Relaxed crystal structures

ZnV2O6 (P-1), relaxed in r2SCAN:
{"group": "P-1", "cell": {"a": 7.188, "b": 8.882, "c": 4.829, "alpha": 90.15, "beta": 93.12, "gamma": 102.27}, "sites": [["Zn", "1c", 0, 0.5, 0], ["Zn", "2i", 0.0229, 0.1688, 0.0208], ["V", "2i", 0.7132, 0.971, 0.4574], ["V", "2i", 0.7126, 0.6064, 0.455], ["V", "2i", 0.5836, 0.2633, 0.1232], ["O", "2i", 0.1651, 0.4878, 0.3493], ["O", "2i", 0.8432, 0.6407, 0.1686], ["O", "2i", 0.1778, 0.6996, 0.8925], ["O", "2i", 0.1547, 0.0179, 0.8286], ["O", "2i", 0.1666, 0.8936, 0.3459], ["O", "2i", 0.7796, 0.7987, 0.6277], ["O", "2i", 0.4737, 0.9144, 0.6991], ["O", "2i", 0.4714, 0.5772, 0.6984], ["O", "2i", 0.5211, 0.7533, 0.1938]]}

Zn5I2O12 (R-3), relaxed in r2SCAN:
{"group": "R-3", "cell": {"a": 5.132, "c": 26.724}, "sites": [["I", "6c", 0, 0, 0.0824], ["Zn", "6c", 0, 0, 0.2314], ["Zn", "6c", 0, 0, 0.3488], ["Zn", "3b", 0, 0, 0.5], ["O", "18f", 0.3281, 0.0304, 0.0436], ["O", "18f", 0.692, -0.0192, 0.1227]]}

Zn14I2O21 (P-3), relaxed in r2SCAN:
{"group": "P-3", "cell": {"a": 5.21, "c": 16.832}, "sites": [["Zn", "2d", "1/3", "2/3", -0.0205], ["I", "2c", 0, 0, 0.1265], ["Zn", "2d", "1/3", "2/3", 0.1712], ["Zn", "2d", "2/3", "1/3", 0.2848], ["Zn", "2c", 0, 0, 0.2986], ["Zn", "6g", 0.6567, -0.008, 0.4259], ["O", "6g", 0.3029, -0.0251, 0.0683], ["O", "6g", 0.7165, 0.0108, 0.1966], ["O", "6g", 0.3442, 0.0264, 0.3541], ["O", "1b", 0, 0, 0.5], ["O", "2d", "1/3", "2/3", 0.4952]]}

Zn14I2O21 (P-31m), relaxed in r2SCAN:
{"group": "P-31m", "cell": {"a": 5.27, "c": 17.285}, "sites": [["Zn", "4h", "1/3", "2/3", 0.2001], ["Zn", "4h", "1/3", "2/3", 0.3757], ["Zn", "6k", 0.3272, 0, 0.071], ["I", "2e", 0, 0, 0.3472], ["O", "1a", 0, 0, 0], ["O", "2c", "1/3", "2/3", 0], ["O", "6k", 0.2926, 0, 0.5877], ["O", "6k", 0.3136, 0, 0.2922], ["O", "6k", 0.3577, 0, 0.8589]]}

Zn17V6O32 (P-1), relaxed in r2SCAN:
{"group": "P-1", "cell": {"a": 12.043, "b": 6.035, "c": 10.064, "alpha": 107.87, "beta": 89.92, "gamma": 119.73}, "sites": [["Zn", "1d", 0.5, 0, 0], ["Zn", "1c", 0, 0.5, 0], ["Zn", "1e", 0.5, 0.5, 0], ["Zn", "2i", 0.2466, 0.5112, -0.0067], ["Zn", "2i", 0.8729, 0.5062, 0.2691], ["Zn", "2i", 0.3829, 0.5128, 0.2641], ["Zn", "2i", 0.1219, -0.0021, 0.2584], ["Zn", "2i", 0.6256, 0.0163, 0.2627], ["Zn", "2i", 0.8834, 0.006, 0.2657], ["Zn", "2i", 0.3764, 0.009, 0.2557], ["V", "2i", 0.2359, 0.0134, -0.0053], ["V", "2i", 0.1567, 0.6191, 0.4259], ["V", "2i", 0.654, 0.6245, 0.4298], ["O", "2i", 0.9121, 0.2245, 0.1217], ["O", "2i", 0.4192, 0.2254, 0.1138], ["O", "2i", 0.6894, 0.2132, 0.1158], ["O", "2i", 0.2037, 0.2352, 0.1207], ["O", "2i", 0.6947, 0.7724, 0.1154], ["O", "2i", 0.1922, 0.779, 0.1113], ["O", "2i", 0.9332, 0.7318, 0.1434], ["O", "2i", 0.4355, 0.748, 0.1332], ["O", "2i", 0.8136, 0.2522, 0.3836], ["O", "2i", 0.3131, 0.2527, 0.3811], ["O", "2i", 0.0703, 0.2703, 0.3665], ["O", "2i", 0.5667, 0.2776, 0.3699], ["O", "2i", 0.2997, 0.7358, 0.3663], ["O", "2i", 0.7986, 0.7383, 0.3734], ["O", "2i", 0.0691, 0.7323, 0.37], ["O", "2i", 0.5699, 0.7443, 0.37]]}
